Relaxed structures from a DFT study of the reaction GaCH3(g) → GaCH3* (adsorption of a growth species) on H-covered AlN(0001)-2×2 with N adatoms

They can include metastable forms and reference structures, such as a clean host or a free molecule. Learned potentials proposed many of the starting structures, and made any amorphous part.

A slab (Al48B3CF9GaH18N51), relaxed in r2SCAN+rVV10 with the first 45 atoms held:
131
Lattice="10.7519 0 0 -5.3759 9.3114 0 0 0 27.5" pbc="T T F"
F 3.006 1.156 6
F 8.248 2.026 6
F -0.502 3.026 6
F -2.37 4.259 6
F 2.872 5.129 6
F 4.874 6.13 6
F 3.006 7.363 6
F -2.504 8.233 6
F -0.502 9.234 6
B 3.584 0 6.457
B -1.792 3.104 6.457
B 3.584 6.208 6.457
H 8.96 0 6.987
H 0.896 1.552 6.987
H 6.272 1.552 6.987
H 3.584 3.104 6.987
H 0.896 4.656 6.987
H 6.272 4.656 6.987
H -1.792 6.208 6.987
H -4.48 7.76 6.987
H 0.896 7.76 6.987
N 3.584 0 7.997
N 8.96 0 7.997
N 0.896 1.552 7.997
N 6.272 1.552 7.997
N -1.792 3.104 7.997
N 3.584 3.104 7.997
N 0.896 4.656 7.997
N 6.272 4.656 7.997
N -1.792 6.208 7.997
N 3.584 6.208 7.997
N -4.48 7.76 7.997
N 0.896 7.76 7.997
Al 1.792 0 8.585
Al 7.168 0 8.585
Al -0.896 1.552 8.585
Al 4.48 1.552 8.585
Al 1.792 3.104 8.585
Al 7.168 3.104 8.585
Al -0.896 4.656 8.585
Al 4.48 4.656 8.585
Al -3.584 6.208 8.585
Al 1.792 6.208 8.585
Al -0.896 7.76 8.585
Al 4.48 7.76 8.585
N 7.169 0.002 10.464
N -0.889 1.545 10.471
N 4.478 1.556 10.462
N 1.792 3.114 10.477
N 7.162 3.094 10.466
N 4.474 4.647 10.475
N -0.885 4.665 10.472
N -3.581 6.217 10.458
N 1.784 6.194 10.478
N -0.897 7.758 10.478
N 4.483 7.767 10.459
N -3.586 9.308 10.474
Al 3.585 0.012 11.099
Al 0.904 1.548 11.083
Al 6.252 1.548 11.094
Al -1.786 3.109 11.064
Al 3.589 3.088 11.106
Al 0.887 4.657 11.131
Al 6.274 4.657 11.054
Al -1.788 6.204 11.093
Al 3.588 6.223 11.081
Al 0.898 7.752 11.073
Al 6.258 7.767 11.102
Al 3.592 9.304 11.093
N 0.916 1.552 12.945
N 6.282 4.661 12.9
N 0.909 7.745 12.93
N 3.592 0.018 13.002
N 6.237 1.544 12.975
N -1.784 3.119 12.951
N 3.595 3.073 12.993
N -1.789 6.199 12.972
N 3.596 6.238 12.969
N 6.247 7.765 12.981
N 3.592 9.309 12.966
N 0.876 4.653 13.065
Al -0.876 1.557 13.532
Al 7.157 3.105 13.506
Al 4.495 4.662 13.507
Al 7.153 6.211 13.543
Al -0.875 7.761 13.545
Al 1.787 9.303 13.535
Al 1.812 3.07 13.592
Al 1.822 6.235 13.59
Al -3.595 9.302 13.602
Al 4.483 1.544 13.73
Al -0.952 4.656 13.655
Al 4.479 7.783 13.707
N 7.153 3.112 15.344
N 4.54 4.65 15.322
N -0.841 1.579 15.371
N 7.163 6.17 15.384
N -0.835 7.745 15.383
N 1.767 9.279 15.371
N 1.812 3.089 15.487
N 1.828 6.208 15.488
N -3.62 9.3 15.455
N -0.954 4.653 15.746
N 4.444 7.823 15.673
N 4.49 1.539 15.826
Al 0.923 4.654 15.843
Al 6.282 4.644 15.921
Al 8.876 0.162 16.084
Al 0.898 1.524 16.072
Al 6.454 1.542 16.138
Al 8.851 2.925 16.118
Al -1.89 6.384 16.13
Al 0.914 7.768 16.052
Al 3.582 3.284 16.201
Al 3.642 6.078 16.21
Al -1.887 9.12 16.168
Al -4.38 7.66 16.302
N 8.064 1.556 17.303
N -2.624 7.718 17.359
H 6.319 4.363 17.599
N 3.372 4.613 17.561
H 0.83 1.546 17.696
H 0.901 7.825 17.675
H 8.084 1.53 18.316
Ga 5.178 5.634 18.304
H 2.803 4.569 18.402
H -2.609 7.708 18.371
C 5.299 5.085 20.197
H 5.123 4.013 20.302
H 6.28 5.318 20.614
H 4.55 5.618 20.786

A slab (Al48B3CF9GaH18N51), relaxed in r2SCAN+rVV10 with the first 45 atoms held:
131
Lattice="10.7519 0 0 -5.3759 9.3114 0 0 0 27.5" pbc="T T F"
F 3.006 1.156 6
F 8.248 2.026 6
F -0.502 3.026 6
F -2.37 4.259 6
F 2.872 5.129 6
F 4.874 6.13 6
F 3.006 7.363 6
F -2.504 8.233 6
F -0.502 9.234 6
B 3.584 0 6.457
B -1.792 3.104 6.457
B 3.584 6.208 6.457
H 8.96 0 6.987
H 0.896 1.552 6.987
H 6.272 1.552 6.987
H 3.584 3.104 6.987
H 0.896 4.656 6.987
H 6.272 4.656 6.987
H -1.792 6.208 6.987
H -4.48 7.76 6.987
H 0.896 7.76 6.987
N 3.584 0 7.997
N 8.96 0 7.997
N 0.896 1.552 7.997
N 6.272 1.552 7.997
N -1.792 3.104 7.997
N 3.584 3.104 7.997
N 0.896 4.656 7.997
N 6.272 4.656 7.997
N -1.792 6.208 7.997
N 3.584 6.208 7.997
N -4.48 7.76 7.997
N 0.896 7.76 7.997
Al 1.792 0 8.585
Al 7.168 0 8.585
Al -0.896 1.552 8.585
Al 4.48 1.552 8.585
Al 1.792 3.104 8.585
Al 7.168 3.104 8.585
Al -0.896 4.656 8.585
Al 4.48 4.656 8.585
Al -3.584 6.208 8.585
Al 1.792 6.208 8.585
Al -0.896 7.76 8.585
Al 4.48 7.76 8.585
N 1.789 0 10.477
N 7.173 0 10.47
N 9.86 1.541 10.473
N 4.48 1.56 10.463
N 1.793 3.114 10.468
N 7.162 3.092 10.466
N 4.472 4.649 10.477
N -0.891 4.663 10.465
N -3.582 6.219 10.459
N 1.786 6.196 10.475
N -0.892 7.757 10.473
N 4.481 7.766 10.463
Al 6.273 4.654 11.047
Al 3.593 0.011 11.087
Al 6.255 1.546 11.097
Al 0.901 1.56 11.081
Al -1.786 3.108 11.07
Al 3.584 3.089 11.108
Al 0.884 4.657 11.121
Al -1.784 6.204 11.089
Al 3.583 6.222 11.088
Al 0.901 7.749 11.081
Al 6.255 7.768 11.097
Al 3.595 9.301 11.106
N 0.912 1.577 12.941
N 6.283 4.658 12.89
N 0.911 7.739 12.941
N 3.604 0.019 12.986
N 6.243 1.536 12.98
N -1.788 3.11 12.954
N 3.589 3.079 13
N 0.864 4.655 13.021
N -1.789 6.203 12.966
N 3.591 6.235 12.989
N 6.243 7.775 12.981
N 3.602 9.294 12.996
Al 1.793 0.022 13.545
Al -0.874 1.559 13.547
Al 7.157 3.105 13.51
Al 4.505 4.658 13.505
Al 7.155 6.208 13.517
Al -0.874 7.758 13.548
Al 1.793 3.112 13.616
Al 1.796 6.201 13.608
Al 1.791 9.292 13.551
Al 4.483 1.548 13.713
Al -0.944 4.655 13.669
Al 4.483 7.762 13.713
N 7.129 3.108 15.346
N 4.555 4.658 15.324
N 1.791 0.051 15.386
N -0.836 1.566 15.395
N 7.128 6.206 15.351
N -0.835 7.749 15.397
N 1.789 9.263 15.391
N 1.797 3.14 15.5
N 1.8 6.174 15.492
N -1.038 4.657 15.659
N 4.491 1.548 15.829
N 4.491 7.768 15.827
Al 6.3 4.656 15.965
Al 8.881 0.168 16.148
Al 6.457 1.538 16.135
Al 0.921 1.566 16.059
Al 8.835 2.943 16.101
Al 0.807 4.658 16.144
Al -1.917 6.372 16.102
Al 0.923 7.745 16.059
Al -4.294 7.778 16.135
Al -1.871 9.147 16.149
Al 3.572 3.293 16.16
Al 3.573 6.024 16.157
N 8.058 1.566 17.316
N -2.693 7.752 17.316
N 3.325 4.662 17.615
H 6.365 4.651 17.597
H 0.929 1.48 17.689
H 0.938 7.811 17.691
H 8.066 1.588 18.328
H 4.101 4.664 18.278
H -2.687 7.731 18.329
Ga 1.545 4.69 18.489
C 1.765 4.705 20.437
H 2.681 5.225 20.723
H 1.84 3.673 20.79
H 0.92 5.17 20.944

A slab (Al48B3CF9GaH18N51), relaxed in r2SCAN+rVV10 with the first 45 atoms held:
131
Lattice="10.7519 0 0 -5.3759 9.3114 0 0 0 27.5" pbc="T T F"
F 3.006 1.156 6
F 8.248 2.026 6
F -0.502 3.026 6
F -2.37 4.259 6
F 2.872 5.129 6
F 4.874 6.13 6
F 3.006 7.363 6
F -2.504 8.233 6
F -0.502 9.234 6
B 3.584 0 6.457
B -1.792 3.104 6.457
B 3.584 6.208 6.457
H 8.96 0 6.987
H 0.896 1.552 6.987
H 6.272 1.552 6.987
H 3.584 3.104 6.987
H 0.896 4.656 6.987
H 6.272 4.656 6.987
H -1.792 6.208 6.987
H -4.48 7.76 6.987
H 0.896 7.76 6.987
N 3.584 0 7.997
N 8.96 0 7.997
N 0.896 1.552 7.997
N 6.272 1.552 7.997
N -1.792 3.104 7.997
N 3.584 3.104 7.997
N 0.896 4.656 7.997
N 6.272 4.656 7.997
N -1.792 6.208 7.997
N 3.584 6.208 7.997
N -4.48 7.76 7.997
N 0.896 7.76 7.997
Al 1.792 0 8.585
Al 7.168 0 8.585
Al -0.896 1.552 8.585
Al 4.48 1.552 8.585
Al 1.792 3.104 8.585
Al 7.168 3.104 8.585
Al -0.896 4.656 8.585
Al 4.48 4.656 8.585
Al -3.584 6.208 8.585
Al 1.792 6.208 8.585
Al -0.896 7.76 8.585
Al 4.48 7.76 8.585
N 7.177 0.007 10.459
N -0.894 1.55 10.477
N 4.483 1.56 10.465
N 1.8 3.11 10.468
N 7.164 3.105 10.473
N 4.474 4.645 10.475
N -0.89 4.66 10.463
N -3.587 6.212 10.47
N 1.791 6.197 10.477
N -0.903 7.748 10.466
N 4.484 7.763 10.463
N -3.595 9.309 10.473
Al 0.894 7.76 11.047
Al 3.585 0.007 11.07
Al 0.901 1.56 11.081
Al 6.264 1.557 11.089
Al -1.787 3.117 11.087
Al 3.591 3.094 11.121
Al 0.883 4.649 11.108
Al 6.26 4.654 11.081
Al -1.789 6.19 11.096
Al 3.597 6.214 11.089
Al 6.257 7.764 11.106
Al 3.6 9.302 11.097
N 0.91 1.578 12.941
N 6.246 4.659 12.941
N 0.892 7.771 12.89
N 3.587 0.007 12.954
N 6.266 1.552 12.965
N -1.786 3.131 12.985
N 3.6 3.076 13.021
N 0.871 4.648 12.999
N -1.792 6.174 12.98
N 3.604 6.226 12.99
N 6.248 7.767 12.996
N 3.612 9.294 12.981
Al 1.787 0.023 13.547
Al -0.878 1.564 13.545
Al 7.155 3.122 13.547
Al 1.782 6.23 13.504
Al -0.889 7.75 13.51
Al 1.799 9.3 13.516
Al 1.798 3.109 13.614
Al 4.473 4.655 13.61
Al 7.151 6.197 13.55
Al 4.503 1.51 13.668
Al -0.901 4.656 13.713
Al 4.481 7.763 13.713
N 1.756 6.274 15.323
N -0.873 7.728 15.346
N 1.774 0.059 15.396
N -0.851 1.576 15.386
N 7.129 3.151 15.396
N 7.127 6.181 15.39
N 1.81 9.276 15.351
N 1.82 3.127 15.496
N 4.448 4.644 15.495
N 4.552 1.429 15.66
N -0.906 4.663 15.827
N 4.481 7.773 15.828
Al 0.882 7.784 15.965
Al 8.883 0.17 16.135
Al 6.477 1.526 16.101
Al 0.896 1.582 16.058
Al 3.63 3.027 16.143
Al 8.857 2.953 16.149
Al 6.248 4.671 16.059
Al -1.897 6.361 16.134
Al -4.295 7.775 16.148
Al -1.869 9.122 16.102
Al 1.064 4.74 16.157
Al 3.429 6.104 16.159
N 8.06 1.543 17.316
N -2.673 7.762 17.316
N 2.371 5.208 17.614
H 0.844 7.837 17.596
H 0.823 1.555 17.689
H 6.306 4.717 17.69
H 8.038 1.539 18.328
H 1.981 5.879 18.277
H -2.658 7.778 18.328
Ga 3.244 3.658 18.49
C 3.133 3.85 20.437
H 2.24 4.407 20.726
H 4.006 4.41 20.785
H 3.132 2.887 20.948

A slab (Al48B3CF9GaH18N51), relaxed in r2SCAN+rVV10 with the first 45 atoms held:
131
Lattice="10.7519 0 0 -5.3759 9.3114 0 0 0 27.5" pbc="T T F"
F 3.006 1.156 6
F 8.248 2.026 6
F -0.502 3.026 6
F -2.37 4.259 6
F 2.872 5.129 6
F 4.874 6.13 6
F 3.006 7.363 6
F -2.504 8.233 6
F -0.502 9.234 6
B 3.584 0 6.457
B -1.792 3.104 6.457
B 3.584 6.208 6.457
H 8.96 0 6.987
H 0.896 1.552 6.987
H 6.272 1.552 6.987
H 3.584 3.104 6.987
H 0.896 4.656 6.987
H 6.272 4.656 6.987
H -1.792 6.208 6.987
H -4.48 7.76 6.987
H 0.896 7.76 6.987
N 3.584 0 7.997
N 8.96 0 7.997
N 0.896 1.552 7.997
N 6.272 1.552 7.997
N -1.792 3.104 7.997
N 3.584 3.104 7.997
N 0.896 4.656 7.997
N 6.272 4.656 7.997
N -1.792 6.208 7.997
N 3.584 6.208 7.997
N -4.48 7.76 7.997
N 0.896 7.76 7.997
Al 1.792 0 8.585
Al 7.168 0 8.585
Al -0.896 1.552 8.585
Al 4.48 1.552 8.585
Al 1.792 3.104 8.585
Al 7.168 3.104 8.585
Al -0.896 4.656 8.585
Al 4.48 4.656 8.585
Al -3.584 6.208 8.585
Al 1.792 6.208 8.585
Al -0.896 7.76 8.585
Al 4.48 7.76 8.585
N 7.169 0.01 10.468
N 9.848 1.545 10.477
N 4.485 1.559 10.465
N 1.794 3.115 10.459
N 7.162 3.093 10.475
N -0.895 4.662 10.463
N 4.484 4.653 10.473
N -3.579 6.207 10.47
N 1.789 6.207 10.477
N -0.892 7.749 10.473
N 4.481 7.767 10.463
N -3.59 9.299 10.466
Al 0.897 1.55 11.047
Al 3.59 0.004 11.069
Al 6.26 1.553 11.121
Al -1.793 3.118 11.089
Al 3.592 3.1 11.089
Al 6.277 4.645 11.081
Al 0.879 4.664 11.097
Al -1.781 6.197 11.106
Al 3.593 6.218 11.087
Al 0.901 7.768 11.081
Al 6.255 7.754 11.096
Al 3.585 9.297 11.108
N 0.908 1.554 12.89
N 6.287 4.635 12.941
N 0.911 7.784 12.941
N 3.588 0.006 12.954
N 6.24 1.551 13.021
N -1.786 3.131 12.989
N 3.587 3.099 12.965
N 0.867 4.671 12.981
N -1.773 6.19 12.996
N 3.604 6.226 12.985
N 6.243 7.743 12.98
N 3.589 9.286 12.999
Al 1.781 0.001 13.51
Al -0.871 1.554 13.504
Al 1.779 3.104 13.516
Al 4.502 4.653 13.547
Al 1.793 6.229 13.544
Al -0.874 7.767 13.547
Al 7.169 0.008 13.614
Al 7.171 3.097 13.609
Al 7.167 6.188 13.55
Al 4.432 1.551 13.668
Al -0.893 4.658 13.713
Al 4.483 7.755 13.712
N 1.754 0.004 15.346
N -0.821 1.554 15.323
N 1.752 3.101 15.351
N 4.54 4.646 15.396
N 7.165 6.159 15.391
N 1.791 6.258 15.386
N -0.836 7.774 15.396
N 7.174 0.036 15.497
N 7.174 3.07 15.493
N 4.338 1.553 15.659
N -0.885 4.664 15.828
N 4.491 7.755 15.828
Al 0.924 1.552 15.965
Al 6.183 1.553 16.142
Al 3.459 3.268 16.102
Al 6.298 4.641 16.059
Al 1.081 4.674 16.135
Al 3.504 6.043 16.149
Al -1.871 6.376 16.148
Al -4.295 7.745 16.135
Al 0.922 7.774 16.058
Al -1.917 9.15 16.101
Al 8.948 0.188 16.158
Al 8.948 2.919 16.159
N 2.683 4.647 17.316
N -2.693 7.773 17.316
H 0.989 1.546 17.597
N 8.701 1.555 17.615
H 6.31 4.714 17.69
H 0.934 7.695 17.689
H 9.479 1.554 18.277
H 2.689 4.626 18.329
H -2.686 7.795 18.328
Ga 6.921 1.551 18.489
C 7.163 1.549 20.434
H 7.796 0.707 20.725
H 7.674 2.467 20.734
H 6.222 1.483 20.979
